Relaxed structures from a DFT study of these cases:
- a Si dangling bond (backed by two Ge and one Si) with added Br near the interface of HfO2/SiO2 on Si0.75Ge0.25(001) strained to Si
- a Si dangling bond (backed by two Ge and one Si) near the interface of HfO2/SiO2 on Si0.75Ge0.25(001) strained to Si

They can include metastable forms and reference structures, such as a clean host or a free molecule. Learned potentials proposed many of the starting structures, and made any amorphous part.

A periodic cell (BrGe22H3Hf33O130Si100), relaxed in r2SCAN:
289
Lattice="10.8885 0 0 0 10.8885 0 1.0626 -0.3853 38.1647" pbc="T T T"
O 2.801 2.767 0.096
O 8.321 8.115 0.147
Si 4.017 3.856 0.229
Si 9.472 9.267 0.209
Si 1.551 1.75 0.335
Si 2.045 7.115 0.277
Si 4.103 9.457 0.344
Si 7.219 6.953 0.404
Si 7.51 1.822 0.473
Si 9.175 3.612 0.7
Si 0.248 8.133 1.494
Ge 2.809 0.086 1.587
Si 8.505 0.053 1.639
Si 5.667 2.778 1.611
Si 3.05 5.513 1.632
Ge 5.596 8.163 1.639
Ge 0.067 2.672 1.895
Ge 8.235 5.407 1.866
Si 4.291 1.388 2.967
Ge 1.559 4.209 3.021
Si 9.812 6.803 2.992
Si 1.508 9.511 2.988
Ge 7.016 9.607 2.98
Si 4.325 6.791 3.118
Si 6.861 4.063 3.204
Si 9.733 1.226 3.253
Si 5.604 0.032 4.388
Ge 2.936 2.748 4.39
Si 2.904 8.187 4.381
Ge 8.405 8.17 4.375
Si 8.325 2.692 4.47
Si 0.194 5.5 4.456
Si 0.25 10.798 4.522
Si 5.612 5.465 4.56
Si 6.957 1.349 5.79
Si 1.58 1.361 5.817
Si 4.237 4.103 5.841
Si 9.723 4.088 5.799
Si 1.559 6.844 5.778
Si 7.032 6.827 5.837
Si 4.274 9.539 5.783
Si 9.732 9.499 5.832
Si 2.956 0.035 7.182
Ge 8.344 -0.006 7.173
Si 0.2 2.724 7.177
Ge 5.599 2.707 7.178
Ge 2.885 5.48 7.202
Si 8.397 5.467 7.188
Ge 11.063 8.124 7.208
Si 5.647 8.189 7.183
Si 9.727 1.366 8.55
Si 4.278 1.359 8.612
Si 1.525 4.095 8.577
Ge 6.99 4.114 8.562
Si 4.307 6.817 8.569
Si 9.711 6.781 8.628
Si 6.995 9.524 8.588
Ge 1.562 9.56 8.563
Si 11.028 -0.005 9.931
Si 2.935 2.784 9.924
Si 5.678 0.019 9.957
Ge 8.35 2.696 9.972
Si 11.08 5.434 9.98
Si 5.622 5.462 9.965
Ge 2.954 8.172 9.979
Si 8.35 8.173 9.966
Si 1.542 1.387 11.155
Si 9.689 4.103 11.315
Si 1.551 6.799 11.346
Si 6.975 6.82 11.311
Si 4.362 9.556 11.313
Si 6.992 1.336 11.416
Si 4.299 4.106 11.377
Si 9.685 9.536 11.372
Ge 2.948 0.1 12.531
Ge 11.046 2.648 12.569
Si 2.967 5.526 12.721
Ge 8.322 5.467 12.717
Si 11.087 8.173 12.701
Si 8.327 -0.031 12.818
Si 5.651 2.724 12.782
Ge 5.672 8.184 12.769
Ge 1.554 4.064 13.903
Si 1.635 9.588 13.897
Si 4.279 1.322 14.097
Si 9.759 1.308 14.088
Si 9.735 6.841 14.097
Si 6.973 4.094 14.182
Si 4.226 6.903 14.203
Ge 7.024 9.516 14.369
Si 2.632 2.494 15.248
Si 0.537 0.169 15.322
Si 8.703 2.961 15.338
Si 10.912 5.205 15.252
Si 3.248 8.759 15.373
Si 5.044 10.408 15.423
Si 5.828 5.752 15.464
Si 8.243 7.825 15.641
O 1.56 1.369 15.764
O 9.81 4.093 15.818
O 7.053 6.741 15.907
H 0.795 5.815 16.354
O 3.066 3.3 16.589
O 8.167 2.185 16.674
O 11.179 10.236 16.727
H 5.282 -0.049 16.831
O 2.464 8.635 16.842
O 5.097 5.406 16.881
O 8.893 8.07 17.134
Si 1.267 9.35 17.698
Si 2.591 3.371 18.133
O 6.473 3.556 18.053
Si 7.852 2.714 18.17
O 1.065 3.963 18.24
O 10.024 5.897 18.164
Si 5.306 4.651 18.285
Si 9.779 7.487 18.371
O 11.212 8.236 18.396
O 2.685 1.889 18.747
O 9.224 3.455 18.665
O 3.822 4.211 18.808
Si 10.499 4.479 18.813
O 1.955 10.252 18.851
O 7.434 1.498 19.125
O 5.941 5.582 19.45
Si 2.063 0.749 19.689
O 8.993 7.729 19.797
O 0.563 1.276 20.047
O 6.664 10.066 20.138
Si 7.527 0.542 20.409
O 10.73 4.733 20.383
O 9.124 0.257 20.59
O 2.925 0.564 21.038
Si 6.386 5.19 20.961
Si 10.385 1.032 21.21
O 7.83 4.531 21.228
Si 9.194 7.99 21.388
Hf 5.996 8.798 21.47
O 5.283 4.155 21.588
O 6.384 6.661 21.666
O 10.366 8.953 21.738
O 7.074 1.209 21.8
O 3.249 5.754 21.814
Hf 9.713 4.461 21.986
O 4.144 8.228 22.03
O 10.026 2.415 22.054
O 9.323 6.579 22.24
O 7.855 8.572 22.216
O 2.851 3.137 22.318
Si 3.887 4.362 22.341
O 1.546 7.693 22.303
O 11.038 0.279 22.491
Si 3.01 7.182 22.52
O 5.384 10.279 22.728
Hf 3.149 1.03 22.946
O 11.291 4.812 23.297
Hf 0.691 9.232 23.277
O 2.582 9.95 23.445
Hf 7.58 6.637 23.488
Hf 6.576 0.848 23.687
O 4.904 1.961 23.736
O 1.588 1.81 23.886
O 3.838 4.597 23.999
O 6.467 5.006 23.963
Hf 10.433 1.536 24.112
O 8.858 4.863 24.104
O 8.406 1.98 24.157
O 3.345 7.205 24.196
O 5.877 7.617 24.189
Hf 1.844 3.825 24.323
Hf 4.436 9.192 24.277
O 11.463 7.827 24.811
Hf 10.432 6.033 24.88
O 8.734 7.457 24.934
O 10.633 10.598 24.885
O 6.219 10.146 25.039
Hf 5.036 5.921 25.128
O 3.715 0.338 25.204
Hf 7.502 3.606 25.158
O 10.998 3.073 25.407
O 1.38 5.479 25.616
O 6.58 1.669 25.698
Hf 4.541 2.2 25.872
O 2.716 3.01 26.049
O 5.588 4.011 26.075
Hf 2.155 7.315 26.16
O 3.714 8.772 26.18
O 6.704 6.267 26.459
O 3.761 6.023 26.656
O 8.601 9.773 26.67
O 9.791 5.996 26.754
Hf 6.818 -0.241 26.902
Hf 8.3 7.586 26.925
Hf 10.52 10.419 26.941
O 1.451 0.775 26.99
O 7.999 3.754 27.05
O 1.278 9.118 27.016
Hf 3.014 10.474 27.048
O 9.923 1.453 27.18
Hf 0.938 2.715 27.304
O 4.689 0.888 27.499
O 6.494 8.808 27.682
Hf 6.51 4.912 28.029
O 1.948 6.905 28.222
O 9.972 7.947 28.167
O 7.268 1.135 28.336
O 10.392 3.913 28.342
Hf 8.879 2.496 28.524
O 2.239 3.793 28.468
O 4.904 3.662 28.588
Hf 3.379 5.471 28.641
O 8.019 6.174 28.685
Hf 9.952 5.853 28.895
O 5.232 6.379 28.984
O 2.753 9.734 29.011
O 10.617 10.336 29.023
Hf 0.828 8.512 29.128
Hf 5.603 1.887 29.347
O 0.927 1.861 29.493
O 7.294 3.466 29.548
Hf 5.784 8.317 29.511
O 5.425 10.478 29.791
O 3.736 1.505 30.042
Hf 2.36 2.964 30.343
O 11.069 6.931 30.26
O 9.277 1.881 30.42
O 2.928 5.105 30.531
O 7.402 8.204 30.492
Hf 3.622 10.365 30.645
Hf 10.898 0.487 30.738
O 9.526 4.68 30.846
O 4.396 8.45 30.977
O 0.894 9.357 31.039
O 5.836 2.524 31.385
Hf 7.924 3.228 31.542
O 1.941 0.856 31.756
O 1.045 3.694 31.767
Si 10.561 4.501 32.062
Si 7.714 8.391 32.065
O 3.478 3.366 32.232
O 7.098 4.913 32.251
Hf 11.161 7.86 32.291
O 9.867 0.096 32.426
O 2.387 7.203 32.39
O 9.166 7.823 32.352
O 7.455 9.934 32.446
Hf 2.495 5.177 32.602
Si 4.82 2.6 32.665
O 7.771 1.682 32.766
O 11.216 5.794 32.767
O 3.236 9.826 32.787
O 6.489 7.579 32.862
O 4.266 1.108 33.029
Hf 4.085 7.939 33.032
Si 8.389 0.231 33.063
Si 2.759 0.451 33.128
O 9.726 3.534 33.115
O 4.729 5.926 33.062
Si 6.373 5.932 33.238
O 5.417 3.311 34.008
O 11.178 8.732 34.074
O 1.964 0.692 34.477
O 2.47 5.248 34.562
O 8.233 0.044 34.688
O 7.16 5.883 34.668
Si 9.946 3.38 34.779
O 3.489 7.681 34.907
O 11.455 2.763 35.072
O 9.606 4.877 35.269
O 8.747 2.494 35.368
O 9.302 7.43 35.41
O 3.447 2.522 35.473
Si 5.076 2.774 35.527
Si 10.779 8.147 35.517
Si 1.922 1.909 35.564
Si 8.502 6.033 35.588
Si 2.53 6.525 35.551
Si 7.773 1.225 35.69
O 6.159 1.54 35.658
O 1.03 7.057 35.872
O 5.413 3.758 36.786
O 10.791 9.212 36.777
O 1.813 1.253 37.047
O 3.027 5.979 36.996
O 7.948 5.904 37.113
O 8.129 0.791 37.198
H 5.837 9.665 37.321
Br 11.584 4.438 37.523
O 4.033 8.006 38.018

A periodic cell (BrGe22H3Hf33O130Si100), relaxed in HSE06:
289
Lattice="10.8885 0 0 0 10.8885 0 1.0626 -0.3853 38.1647" pbc="T T T"
O 2.804 2.757 0.123
Si 4.016 3.844 0.244
O 8.316 8.115 0.175
Si 9.472 9.259 0.224
Si 1.554 1.742 0.349
Si 2.037 7.108 0.287
Si 7.215 6.954 0.417
Si 4.093 9.447 0.351
Si 7.51 1.82 0.491
Si 9.169 3.604 0.726
Si 0.245 8.125 1.508
Si 8.505 0.048 1.647
Ge 2.807 0.079 1.6
Si 5.667 2.773 1.627
Si 3.048 5.508 1.638
Ge 5.588 8.159 1.649
Ge 0.066 2.665 1.909
Ge 8.23 5.405 1.88
Si 4.292 1.382 2.976
Ge 1.558 4.207 3.027
Si 9.812 6.798 3.002
Si 1.504 9.505 2.998
Ge 7.012 9.605 2.986
Si 4.321 6.783 3.127
Si 6.856 4.059 3.216
Si 9.73 1.217 3.263
Si 5.602 0.028 4.394
Ge 2.934 2.743 4.394
Si 2.902 8.183 4.386
Ge 8.402 8.166 4.378
Si 8.324 2.688 4.472
Si 0.191 5.495 4.463
Si 0.249 10.79 4.53
Si 5.607 5.461 4.57
Si 6.955 1.346 5.789
Si 1.578 1.357 5.821
Si 4.234 4.098 5.845
Si 9.721 4.082 5.801
Si 1.556 6.841 5.778
Si 7.03 6.823 5.84
Si 4.272 9.534 5.785
Si 9.729 9.493 5.835
Si 2.955 0.032 7.181
Ge 8.342 -0.008 7.172
Ge 5.597 2.702 7.178
Si 11.086 2.72 7.176
Ge 2.881 5.477 7.202
Si 8.396 5.462 7.187
Ge 11.061 8.119 7.209
Si 5.646 8.185 7.182
Si 9.727 1.363 8.547
Si 4.276 1.354 8.611
Si 1.521 4.09 8.574
Ge 6.989 4.11 8.56
Si 4.307 6.814 8.566
Si 9.709 6.775 8.627
Si 6.992 9.521 8.585
Ge 1.561 9.557 8.56
Si 11.025 -0.009 9.924
Si 2.933 2.782 9.917
Si 5.677 0.016 9.952
Ge 8.349 2.691 9.968
Si 11.079 5.429 9.976
Si 5.62 5.459 9.958
Ge 2.954 8.169 9.974
Si 8.348 8.17 9.959
Si 1.539 1.384 11.143
Si 9.688 4.101 11.307
Si 1.55 6.796 11.339
Si 6.971 6.819 11.298
Si 4.364 9.553 11.307
Si 6.989 1.332 11.41
Si 4.297 4.104 11.367
Si 9.684 9.533 11.362
Ge 2.947 0.1 12.519
Ge 11.044 2.643 12.558
Si 2.97 5.528 12.71
Ge 8.318 5.467 12.702
Si 11.084 8.171 12.688
Si 8.326 -0.037 12.806
Si 5.647 2.722 12.769
Ge 5.674 8.18 12.76
Ge 1.554 4.064 13.885
Si 1.634 9.584 13.881
Si 4.277 1.321 14.084
Si 9.755 1.303 14.075
Si 9.73 6.841 14.081
Si 6.969 4.094 14.163
Si 4.228 6.901 14.195
Ge 7.025 9.511 14.356
Si 2.63 2.493 15.233
Si 10.902 5.2 15.227
Si 0.538 0.167 15.302
Si 8.694 2.959 15.317
Si 3.25 8.76 15.352
Si 5.044 10.405 15.4
Si 5.834 5.75 15.453
Si 8.244 7.822 15.632
O 1.557 1.368 15.732
O 9.798 4.092 15.781
O 7.056 6.739 15.889
H 0.774 5.804 16.339
O 3.051 3.293 16.578
O 8.157 2.193 16.656
O 11.189 10.24 16.709
H 5.281 -0.057 16.808
O 2.473 8.645 16.824
O 5.114 5.394 16.87
O 8.896 8.065 17.124
Si 1.276 9.358 17.678
Si 2.584 3.376 18.121
O 6.467 3.541 18.059
Si 7.855 2.714 18.155
O 1.064 3.976 18.235
O 10.038 5.909 18.165
Si 5.308 4.643 18.276
Si 9.789 7.496 18.36
O 11.219 8.246 18.373
O 9.22 3.471 18.636
O 2.668 1.899 18.743
O 3.82 4.21 18.787
Si 10.498 4.486 18.805
O 1.962 10.259 18.833
O 7.46 1.495 19.113
O 5.938 5.569 19.446
Si 2.057 0.751 19.678
O 9.015 7.744 19.79
O 11.442 1.257 20.044
O 6.66 10.073 20.127
Si 7.526 0.543 20.401
O 10.712 4.717 20.376
O 9.118 0.252 20.602
O 2.919 0.576 21.025
Si 6.375 5.189 20.96
Si 10.381 1.026 21.211
O 7.814 4.534 21.241
Si 9.193 7.986 21.384
Hf 5.992 8.797 21.452
O 5.269 4.165 21.59
O 6.37 6.661 21.659
O 7.063 1.209 21.788
O 3.24 5.765 21.826
O 10.353 8.944 21.772
Hf 9.703 4.459 21.984
O 4.147 8.232 22.034
O 10.025 2.41 22.052
O 9.312 6.572 22.228
O 7.846 8.557 22.197
O 2.845 3.152 22.327
Si 3.878 4.374 22.349
O 1.552 7.711 22.307
O 11.035 0.278 22.492
Si 3.011 7.194 22.527
O 5.406 10.263 22.729
Hf 3.133 1.039 22.933
O 11.271 4.806 23.303
Hf 0.695 9.24 23.287
O 2.591 9.962 23.441
Hf 7.571 6.636 23.481
Hf 6.573 0.851 23.677
O 4.888 1.943 23.727
O 1.579 1.822 23.875
O 3.833 4.606 24.003
O 6.463 5.011 23.976
Hf 10.431 1.545 24.106
O 8.848 4.868 24.101
O 8.4 1.987 24.155
O 3.345 7.216 24.199
O 5.875 7.612 24.199
Hf 1.837 3.833 24.328
Hf 4.44 9.197 24.28
O 11.459 7.833 24.816
Hf 10.422 6.037 24.879
O 8.727 7.446 24.931
O 10.636 10.615 24.89
O 6.217 10.159 25.043
Hf 5.036 5.921 25.141
O 3.709 0.337 25.218
Hf 7.494 3.611 25.166
O 11.001 3.068 25.411
O 1.372 5.488 25.607
O 6.57 1.679 25.681
Hf 4.533 2.194 25.861
O 2.71 3.011 26.044
O 5.581 4.011 26.083
Hf 2.152 7.319 26.165
O 3.704 8.778 26.179
O 6.699 6.267 26.472
O 3.752 6.03 26.661
O 8.608 9.773 26.672
O 9.785 6.002 26.755
Hf 6.825 -0.237 26.902
Hf 8.302 7.583 26.928
Hf 10.525 10.431 26.945
O 1.454 0.776 27.005
O 1.277 9.123 27.025
O 7.985 3.754 27.061
Hf 3.015 10.474 27.061
O 9.929 1.46 27.197
Hf 0.935 2.714 27.311
O 4.689 0.901 27.499
O 6.505 8.821 27.693
Hf 6.51 4.918 28.042
O 1.943 6.905 28.222
O 9.973 7.937 28.173
O 7.263 1.145 28.331
O 10.388 3.916 28.345
Hf 8.875 2.503 28.533
O 2.24 3.789 28.472
O 4.908 3.679 28.613
Hf 3.378 5.472 28.645
O 8.021 6.179 28.688
Hf 9.953 5.859 28.898
O 5.223 6.394 28.988
O 2.757 9.73 29.023
O 10.62 10.333 29.024
Hf 0.826 8.512 29.131
Hf 5.601 1.891 29.351
O 0.925 1.865 29.511
Hf 5.787 8.328 29.52
O 7.294 3.463 29.561
O 5.418 10.482 29.787
O 3.738 1.509 30.05
O 11.066 6.933 30.263
O 9.268 1.873 30.423
Hf 2.361 2.968 30.35
O 2.914 5.101 30.531
O 7.398 8.217 30.508
Hf 10.893 0.484 30.741
Hf 3.625 10.372 30.656
O 9.536 4.664 30.867
O 4.412 8.467 30.997
O 0.882 9.355 31.041
O 5.845 2.512 31.399
Hf 7.929 3.225 31.556
O 1.943 0.845 31.762
O 1.058 3.693 31.787
Si 10.573 4.494 32.079
Si 7.721 8.396 32.076
O 3.493 3.376 32.226
O 7.101 4.907 32.27
Hf 11.163 7.856 32.298
O 9.87 0.097 32.432
O 2.399 7.206 32.398
O 9.172 7.828 32.352
O 7.464 9.934 32.467
Hf 2.506 5.182 32.606
Si 4.822 2.597 32.671
O 7.786 1.683 32.78
O 11.229 5.793 32.766
O 3.242 9.829 32.798
O 6.504 7.578 32.874
O 4.257 1.112 33.03
Hf 4.092 7.942 33.047
Si 8.399 0.232 33.077
Si 2.757 0.45 33.136
O 9.747 3.538 33.142
O 4.743 5.937 33.075
Si 6.386 5.935 33.25
O 5.409 3.299 34.02
O 11.175 8.717 34.087
O 1.963 0.696 34.482
O 2.478 5.258 34.565
O 8.243 0.045 34.7
O 7.17 5.885 34.679
Si 9.959 3.377 34.803
O 3.496 7.681 34.921
O 11.466 2.762 35.101
O 9.603 4.866 35.3
O 8.766 2.483 35.383
O 9.312 7.419 35.428
O 3.454 2.505 35.491
Si 5.08 2.761 35.538
Si 10.785 8.138 35.531
Si 1.929 1.9 35.581
Si 8.506 6.029 35.606
Si 2.537 6.527 35.56
Si 7.785 1.224 35.702
O 6.173 1.538 35.663
O 1.039 7.055 35.883
O 5.414 3.736 36.803
O 10.794 9.197 36.794
O 3.024 5.977 37.006
O 1.826 1.238 37.059
O 7.942 5.913 37.126
O 8.128 0.799 37.214
H 5.823 9.651 37.326
Br 11.577 4.424 37.553
O 4.016 8.004 38.037
